Relaxed point defects in Cd2Zn2Te3Se (C2)

Each is one defect in a periodic cell, named by the atoms that it adds and removes. Nearby atoms may have rearranged, and its site needn't be the most stable one. Unless it was free, the lattice is the bulk crystal's, which may come from another functional.

One interstitial Cu atom (Cd12CuSe6Te18Zn12), relaxed in r2SCAN+rVV10 with the lattice free:
49
Lattice="-4.0797 -9.3831 -5.5536 -4.0715 9.404 -5.5949 -2.5868 0.0478 -22.312" pbc="T T T"
Te -9.291 -1.595 -29.429
Te -6.661 1.379 -27.868
Cd -8.685 -2.995 -27.106
Cd -8.699 3.191 -27.107
Zn -6.068 6.164 -25.776
Zn -6.03 -6.354 -25.703
Zn -6.073 -0.077 -25.735
Se -8.049 -1.406 -25.073
Te -5.25 -4.714 -23.807
Te -5.232 1.54 -23.823
Cd -7.425 -3.087 -23.09
Cd -7.397 3.193 -23.123
Cd -4.626 0.003 -21.539
Te -6.783 -1.621 -20.778
Te -6.83 4.705 -20.798
Cu -4.358 3.805 -20.659
Zn -8.839 -0.074 -20.208
Se -3.968 -4.56 -19.519
Se -3.969 1.624 -19.499
Zn -5.954 -3.25 -18.87
Zn -5.98 3.039 -18.822
Te -8.037 1.529 -18.272
Cd -3.313 -0.037 -17.441
Te -5.357 -8.004 -16.723
Te -5.398 -1.789 -16.725
Te -5.376 4.5 -16.72
Cd -7.414 0.047 -15.964
Te -2.697 1.524 -15.194
Zn -4.789 3.018 -14.598
Zn -4.902 -3.176 -14.542
Se -6.746 1.667 -13.95
Zn -1.876 -0.092 -13.286
Te -3.948 -1.609 -12.664
Te -3.957 4.643 -12.696
Cd -6.108 0.037 -11.932
Cd -3.348 -3.101 -10.351
Cd -3.334 3.165 -10.391
Te -5.48 -4.769 -9.607
Te -5.471 1.504 -9.62
Se -2.671 -1.403 -8.402
Se -2.708 4.773 -8.355
Zn -4.646 -6.404 -7.717
Zn -4.642 -0.101 -7.7
Zn -4.656 6.133 -7.711
Cd -1.96 -2.992 -6.4
Cd -2.045 3.139 -6.35
Te -3.987 -4.908 -5.612
Te -4.045 7.596 -5.592
Te -1.4 -1.625 -4.016

One interstitial He atom (Cd16HeSe8Te24Zn16), relaxed in r2SCAN+rVV10 with the lattice free:
65
Lattice="0.0062 12.446 0.0006 10.9233 -6.2173 5.5621 16.4666 -12.4381 -5.5648" pbc="T T T"
Cd 14.432 -6.192 -4.805
Cd 14.443 0.04 -4.804
Te 12.3 -1.605 -4.069
Te 19.137 -10.941 -4.048
Te 12.289 -7.832 -4.048
Te 19.127 -4.72 -4.041
Zn 17.055 -9.448 -3.447
Zn 10.207 -6.341 -3.443
Zn 17.05 -3.221 -3.443
Se 15.086 -10.777 -2.794
Se 15.087 -4.562 -2.794
Zn 19.968 -12.553 -2.142
Zn 19.965 -6.339 -2.146
Zn 13.124 -3.23 -2.149
Zn 13.124 3.004 -2.14
Te 17.886 -7.834 -1.543
Te 11.022 -4.724 -1.541
Te 17.892 -1.603 -1.547
Te 11.049 1.509 -1.541
He 10.933 -1.595 -1.337
Cd 22.593 -15.516 -0.79
Cd 22.591 -9.31 -0.79
Cd 15.744 -6.192 -0.784
Cd 8.812 -3.14 -0.767
Cd 15.751 0.039 -0.787
Cd 8.902 3.14 -0.786
Te 20.547 -11.099 -0.011
Te 13.702 -7.987 -0.01
Te 20.543 -4.858 -0.031
Te 13.718 -1.761 -0.008
Te 6.862 1.34 -0.012
Te 6.801 7.53 0.006
Cd 18.512 -9.294 0.767
Cd 11.657 -6.191 0.757
Cd 4.787 -3.072 0.772
Cd 18.499 -3.068 0.762
Cd 11.681 0.061 0.8
Cd 4.818 3.133 0.76
Te 16.368 -4.723 1.519
Te 9.519 -1.617 1.507
Te 16.373 1.507 1.519
Te 9.52 4.612 1.519
Zn 21.133 -6.308 2.083
Zn 14.283 -3.231 2.112
Zn 7.446 -0.123 2.115
Zn 14.297 3.007 2.121
Zn 7.435 6.092 2.135
Se 19.174 -7.671 2.773
Se 12.313 -4.559 2.765
Se 5.47 -1.445 2.769
Se 19.165 -1.445 2.77
Se 12.328 1.683 2.795
Se 5.464 4.762 2.773
Zn 17.21 -6.337 3.418
Zn 10.346 -3.222 3.414
Zn 17.187 -0.126 3.411
Zn 10.347 3.006 3.43
Te 15.121 -7.824 4.021
Te 8.267 -4.722 4.017
Te 15.11 -1.619 4.018
Te 8.273 1.497 4.017
Cd 12.973 -6.186 4.772
Cd 12.973 0.024 4.785
Te 10.929 -1.771 5.55
Te 10.939 4.462 5.554

One interstitial Mg atom (Cd16MgSe8Te24Zn16), relaxed in r2SCAN+rVV10 with the lattice free:
65
Lattice="0.0315 12.516 0.0292 10.9131 -6.2172 5.5583 -5.3383 12.4632 -16.7138" pbc="T T T"
Te -2.664 13.964 -15.197
Te -2.673 20.216 -15.156
Se 0.115 17.215 -13.875
Zn -1.846 12.344 -13.294
Zn -1.845 18.58 -13.279
Te -3.959 10.863 -12.69
Te -3.9 17.061 -12.648
Cd 0.803 9.448 -11.942
Cd 0.774 15.55 -11.904
Te -1.284 20.198 -11.256
Te -1.282 13.791 -11.139
Te 5.585 17.025 -11.085
Cd 3.539 6.332 -10.372
Cd 3.55 12.433 -10.407
Cd -3.27 15.628 -10.304
Te 1.371 10.855 -9.569
Te 1.413 17.127 -9.606
Zn -0.681 18.793 -9.196
Zn 6.18 9.253 -9.031
Zn -0.705 12.381 -9.001
Zn 6.184 15.51 -8.998
Se 4.192 7.94 -8.361
Se 4.281 14.057 -8.408
Se -2.646 11.013 -8.325
Se -2.516 17.295 -8.285
Zn 2.373 15.378 -7.771
Zn 2.229 9.233 -7.674
Te 0.167 7.637 -7.065
Te 0.087 14.087 -7.087
Mg 0.03 17.142 -6.868
Cd 4.81 6.293 -6.364
Cd -1.982 9.359 -6.331
Cd 4.87 12.477 -6.331
Te 2.721 4.444 -5.639
Te 2.786 10.722 -5.556
Cd 7.559 3.217 -4.797
Cd 0.749 12.535 -4.801
Cd 0.918 6.462 -4.458
Te 5.49 14.005 -4.055
Te 5.458 7.755 -4.042
Zn 3.328 2.935 -3.486
Zn 3.454 9.343 -3.395
Se 1.384 1.609 -2.813
Se 1.488 8.123 -2.541
Zn -0.567 2.972 -2.201
Zn 6.226 6.046 -2.189
Zn 6.378 12.443 -2.112
Zn -0.595 9.343 -2.045
Te 4.139 4.568 -1.591
Te 4.301 10.939 -1.499
Cd 2.094 12.519 -0.751
Cd 2.063 6.249 -0.72
Cd 8.509 9.178 -0.691
Te 6.864 1.397 -0.02
Te 0.014 4.417 -0.05
Te 6.588 7.397 0.073
Cd 4.802 3.182 0.774
Cd 4.769 9.46 0.841
Te 9.572 -1.624 1.366
Te 9.529 4.654 1.524
Zn 7.482 -0.085 2.064
Zn 7.422 6.076 2.204
Se 5.502 -1.403 2.755
Te 8.301 1.498 4.021
Te 8.271 7.797 4.017

One interstitial Ni atom (Cd16NiSe8Te24Zn16), relaxed in r2SCAN+rVV10 with the lattice free:
65
Lattice="0.0102 12.4468 0.027 10.9057 -6.2023 5.5719 -5.375 12.4062 -16.7054" pbc="T T T"
Te -2.74 13.923 -15.15
Te -2.715 20.132 -15.123
Zn -1.887 12.307 -13.263
Zn -1.86 18.512 -13.226
Te -3.967 10.815 -12.66
Te -3.941 17.036 -12.621
Cd 0.731 9.326 -11.955
Cd 0.76 15.532 -11.895
Te -1.298 13.752 -11.122
Te -1.291 19.988 -11.111
Cd 3.479 6.206 -10.4
Cd 3.552 12.44 -10.263
Cd -3.308 15.573 -10.324
Te 1.33 10.792 -9.651
Te 1.35 17.021 -9.591
Ni 3.75 9.848 -9.479
Zn -0.731 12.349 -8.96
Zn 6.119 15.45 -8.967
Zn -0.704 18.542 -8.976
Zn 6.107 9.227 -8.932
Se 4.144 7.784 -8.359
Se -2.685 10.973 -8.345
Se 4.165 14.122 -8.297
Se -2.673 17.212 -8.318
Zn 2.195 9.222 -7.661
Zn 2.193 15.445 -7.668
Te 0.125 7.714 -7.103
Te 0.128 13.925 -7.059
Cd -2.026 9.339 -6.341
Cd 4.807 12.459 -6.313
Cd -2.031 15.563 -6.325
Cd 4.822 6.235 -6.235
Te 2.753 4.445 -5.554
Te 2.772 10.666 -5.53
Cd 7.567 3.136 -4.787
Cd 0.721 6.254 -4.787
Cd 0.727 12.439 -4.752
Te 5.426 1.494 -4.028
Te 5.436 7.75 -3.985
Zn 3.345 2.985 -3.428
Zn 3.339 9.233 -3.392
Se 1.386 1.634 -2.794
Se 1.38 7.877 -2.773
Zn -0.596 2.949 -2.185
Zn 6.244 6.091 -2.107
Zn -0.593 9.191 -2.107
Zn 6.265 12.339 -2.084
Te 4.142 4.614 -1.515
Te 4.177 10.847 -1.494
Cd 2.025 0.044 -0.75
Cd 2.025 6.298 -0.73
Te 6.834 1.351 0.022
Te 0.017 4.374 -0.046
Te 6.834 7.558 0.014
Te 0.011 10.66 0.01
Cd 4.782 3.143 0.786
Cd 4.801 9.363 0.793
Te 9.486 -1.607 1.516
Te 9.488 4.592 1.549
Zn 7.413 6.094 2.137
Zn 7.421 -0.106 2.155
Se 5.441 -1.438 2.765
Se 5.459 4.757 2.804
Te 8.244 7.71 4.031
Te 8.273 1.458 4.1

One interstitial C atom (CCd16Se8Te24Zn16), relaxed in r2SCAN+rVV10 with the lattice free:
65
Lattice="0.0247 12.3332 -0.0477 5.485 -6.1129 -11.0143 -5.6629 -12.2799 -16.6615" pbc="T T T"
Zn 0.524 -15.422 -25.608
Zn 0.507 -9.293 -25.578
Se -1.427 -16.746 -24.895
Se -1.424 -10.701 -24.942
Cd -0.858 -12.308 -22.889
Cd -0.94 -6.139 -22.944
Cd 1.778 -3.19 -21.525
Cd 1.859 -9.088 -21.379
Te -0.237 -10.789 -20.623
Te -0.293 -4.772 -20.598
Zn -2.284 -3.15 -20.052
Zn -2.302 -9.316 -19.998
Se 2.231 -1.558 -19.496
Se -4.293 -10.668 -19.406
Se -4.271 -4.413 -19.289
Zn 0.475 -0.075 -18.732
Zn 0.724 -6.222 -18.579
Te -1.393 -7.743 -18.09
Te -1.529 -1.591 -18.094
Cd -3.699 -12.286 -17.369
Cd -3.574 -6.144 -17.387
Te 1.592 -4.691 -16.668
Te 1.349 1.337 -16.665
Cd -0.575 -3.131 -15.916
Cd -0.704 -9.201 -15.8
Te -2.868 -4.619 -15.172
Te -2.862 1.505 -15.164
Te 4 -7.828 -15.134
Te 3.99 -1.533 -15.065
Zn 1.87 -6.277 -14.63
Zn 1.891 -0.04 -14.463
Se -0.064 -1.424 -13.879
Se -0.067 -7.571 -13.783
Zn -2.088 -6.251 -13.298
Zn -2.027 -0.086 -13.236
Te -4.158 -7.748 -12.667
Te -4.182 -1.526 -12.681
Te 2.774 -4.703 -12.647
Te 2.681 1.594 -12.517
Cd 0.679 -3.017 -11.874
Cd 0.559 3.301 -11.664
Te -1.545 -4.694 -11.236
Te 5.478 -1.741 -11.069
Te -1.435 1.36 -11.084
Te 5.425 4.436 -11.012
Cd 3.49 -5.955 -10.276
Cd 3.426 0.036 -10.304
Te 1.267 -1.598 -9.533
Zn -1.575 -6.31 -9.281
Te 1.469 4.711 -9.284
Zn -0.861 -0.114 -8.955
Se -2.802 -1.492 -8.322
C -0.103 5.599 -8.078
Zn 2.252 -3.169 -7.677
Zn 2.262 2.805 -7.6
Te 0.046 1.496 -7.074
Te 0.36 7.445 -7.015
Cd -1.157 4.038 -6.799
Cd -2.009 -3.254 -6.457
Te 2.711 -1.772 -5.483
Te 2.708 4.351 -5.473
Cd 0.629 0.027 -4.75
Cd 0.753 6.187 -4.506
Zn -0.626 2.927 -2.19
Zn -0.673 9.128 -2.146

One interstitial B atom (BCd16Se8Te24Zn16, net moment 1 μB), relaxed in r2SCAN+rVV10 with the lattice free:
65
Lattice="0.0017 12.5627 -0.0004 10.9131 -6.2801 5.5881 16.4277 -12.5604 -5.5405" pbc="T T T"
Cd 14.383 -6.193 -4.827
Te 12.217 -7.796 -4.062
Te 12.14 -1.764 -4.061
Te 19.114 -4.755 -4.032
Te 18.964 -10.952 -3.949
Zn 16.838 -9.316 -3.353
Zn 17.006 -3.29 -3.413
Zn 10.228 -0.072 -3.385
B 15.056 -10.203 -2.764
Se 15.051 -4.616 -2.767
Se 8.236 -1.419 -2.764
Se 8.214 4.83 -2.754
Se 14.933 0.493 -2.723
Zn 19.885 -12.636 -2.152
Zn 13.26 -9.299 -2.177
Zn 19.974 -6.345 -2.115
Zn 13.097 -3.283 -2.122
Zn 6.26 -0.099 -2.109
Zn 6.258 6.186 -2.101
Te 11.135 1.617 -1.583
Te 17.89 -7.797 -1.48
Te 10.994 -4.756 -1.503
Te 17.961 -1.755 -1.489
Cd 22.448 -9.454 -0.821
Cd 8.871 -3.075 -0.766
Cd 8.923 3.144 -0.78
Cd 22.526 -15.603 -0.739
Cd 15.729 -6.192 -0.709
Cd 2.042 0.063 -0.681
Cd 15.89 -0.345 -0.312
Te 20.427 -11.22 0.015
Te 20.586 -4.934 0.039
Te 6.834 1.385 0.005
Te 6.841 7.667 0.005
Te 13.663 -7.954 0.064
Te 13.61 -1.902 0.093
Cd 25.144 -6.631 0.369
Cd 11.644 0.064 0.682
Cd 18.493 -9.314 0.792
Cd 11.599 -6.194 0.832
Cd 4.806 -3.075 0.774
Cd 4.746 3.146 0.788
Cd 18.566 -3.162 0.865
Te 9.515 -1.592 1.526
Te 9.491 4.661 1.526
Te 16.355 -4.732 1.595
Te 16.355 1.582 1.6
Zn 7.424 -0.1 2.114
Zn 14.236 3.085 2.142
Zn 7.424 6.186 2.11
Zn 21.045 -12.626 2.17
Zn 14.232 -3.304 2.231
Se 12.32 1.663 2.718
Se 5.448 -1.421 2.771
Se 5.465 4.83 2.759
Se 12.27 -4.62 2.877
Zn 10.36 2.983 3.366
Zn 10.356 -3.193 3.456
Te 8.241 -4.703 3.999
Te 8.24 1.547 3.998
Te 15.081 -7.874 4.067
Te 15.101 -1.62 4.066
Cd 12.992 0.088 4.761
Te 10.934 -1.676 5.535
Te 10.991 4.382 5.508

One interstitial Li atom (Cd16LiSe8Te24Zn16), relaxed in r2SCAN+rVV10 with the lattice free:
65
Lattice="0.0141 12.4996 -0.0152 10.9434 -6.2441 5.5801 16.4934 -12.474 -5.5563" pbc="T T T"
Cd 14.458 -6.181 -4.799
Cd 14.454 -0.108 -4.813
Te 19.165 -11.012 -4.049
Te 12.281 -7.87 -4.046
Te 19.164 -4.752 -4.034
Te 12.27 -1.657 -4.045
Zn 17.122 -9.502 -3.413
Zn 17.073 -3.259 -3.446
Se 15.084 -10.838 -2.807
Se 21.956 -7.714 -2.782
Se 15.103 -4.582 -2.784
Zn 19.973 -12.628 -2.135
Zn 19.985 -6.384 -2.137
Zn 13.119 -3.267 -2.141
Zn 13.095 2.999 -2.087
Te 17.91 -1.632 -1.552
Te 17.905 -7.877 -1.516
Te 11.042 -4.773 -1.537
Te 11.03 1.486 -1.539
Cd 22.605 -9.366 -0.785
Cd 15.75 -6.226 -0.782
Cd 8.886 -3.123 -0.792
Cd 22.53 -3.108 -0.826
Cd 15.755 -0.025 -0.76
Cd 8.876 3.136 -0.788
Te 20.559 -11.164 -0.012
Te 13.712 -8.029 0.005
Te 20.551 -4.922 -0.001
Te 13.697 -1.804 -0.014
Te 6.85 1.319 -0.013
Te 0.059 4.473 -0.02
Te 6.853 7.577 -0.026
Li 25.314 -15.729 0.732
Cd 4.807 9.379 0.745
Cd 18.527 -9.358 0.79
Cd 11.656 -6.241 0.778
Cd 18.51 -3.105 0.765
Cd 11.659 -0.002 0.762
Cd 4.814 3.124 0.762
Te 16.379 -4.763 1.53
Te 9.514 -1.653 1.522
Te 16.387 1.491 1.512
Te 9.524 4.61 1.52
Zn 21.08 -12.582 2.142
Zn 21.144 -6.375 2.132
Zn 14.293 -3.262 2.116
Zn 7.433 -0.145 2.111
Zn 14.304 2.995 2.11
Zn 7.41 6.07 2.062
Se 12.322 1.666 2.738
Se 19.183 -7.718 2.789
Se 12.325 -4.599 2.775
Se 5.456 -1.475 2.759
Se 19.181 -1.474 2.774
Zn 17.21 -6.385 3.436
Zn 10.371 -3.261 3.413
Zn 17.209 -0.134 3.422
Zn 10.347 2.979 3.417
Te 15.13 -7.892 4.031
Te 15.137 -1.65 4.027
Te 8.27 1.474 4.017
Te 8.277 7.716 4.024
Cd 13.067 0.095 4.735
Cd 12.98 -6.242 4.771
Te 10.98 4.419 5.542

One interstitial O atom (Cd16OSe8Te24Zn16), relaxed in r2SCAN+rVV10 with the lattice free:
65
Lattice="0.0455 -12.465 -0.0145 -10.945 -6.1989 -5.5669 16.4796 12.398 -5.5272" pbc="T T T"
Cd 3.517 -6.058 -10.32
Cd 3.545 -0.037 -10.346
Te 1.746 -8.187 -9.734
Te 8.222 -4.802 -9.6
Te 1.367 -1.634 -9.603
Te 8.245 1.44 -9.602
O -0.04 -7.956 -9.055
Zn 6.173 -3.271 -8.992
Zn 6.173 2.937 -8.984
Se 4.188 -4.553 -8.28
Se 4.304 1.484 -8.295
Zn 2.184 -3.232 -7.685
Zn 9.065 -0.161 -7.68
Zn 2.372 2.804 -7.654
Zn 9.04 6.074 -7.668
Te 0.106 -4.751 -7.136
Te 7.031 -1.7 -7.076
Te 0.134 1.507 -7.133
Te 6.957 4.572 -7.079
Cd -1.962 -9.278 -6.479
Cd 11.725 9.2 -6.496
Cd -2.033 -3.105 -6.363
Cd 4.852 -6.263 -6.32
Cd 11.677 3.104 -6.339
Cd 4.896 -0.113 -6.246
Te -4.004 -11.106 -5.61
Te 2.778 -8.038 -5.605
Te -4.112 -4.862 -5.556
Te 9.643 1.299 -5.56
Te 9.644 7.548 -5.55
Te 2.755 -1.8 -5.545
Te 16.337 10.583 -5.501
Cd -6.122 -15.54 -4.824
Cd -6.069 -9.343 -4.829
Cd 0.723 -6.221 -4.84
Cd 0.709 0.032 -4.824
Cd 7.592 3.089 -4.782
Cd 7.658 -3.121 -4.741
Te -1.397 -7.892 -4.107
Te -1.421 -1.629 -4.051
Te 5.469 -4.758 -4.041
Te 5.402 1.498 -4.02
Zn -3.465 -12.594 -3.493
Zn -3.488 -6.415 -3.512
Zn 3.314 2.991 -3.451
Zn 3.366 -3.283 -3.446
Zn 9.962 -0.132 -3.375
Zn 10.231 6.064 -3.435
Se -5.444 -13.901 -2.827
Se 1.402 -10.829 -2.803
Se -5.48 -7.682 -2.819
Se 1.392 -4.61 -2.81
Se 8.244 4.747 -2.789
Se 7.983 -1.436 -2.723
Zn -0.557 -9.475 -2.184
Zn -0.571 -3.264 -2.169
Zn 6.312 -6.38 -2.145
Zn 6.066 -0.105 -2.057
Te -2.663 -10.945 -1.589
Te 4.218 -7.87 -1.561
Te -2.598 -4.843 -1.61
Te 4.051 -1.659 -1.495
Cd 2.071 -6.233 -0.804
Cd 1.905 -0.017 -0.759
Te 0.037 -8.042 -0.039
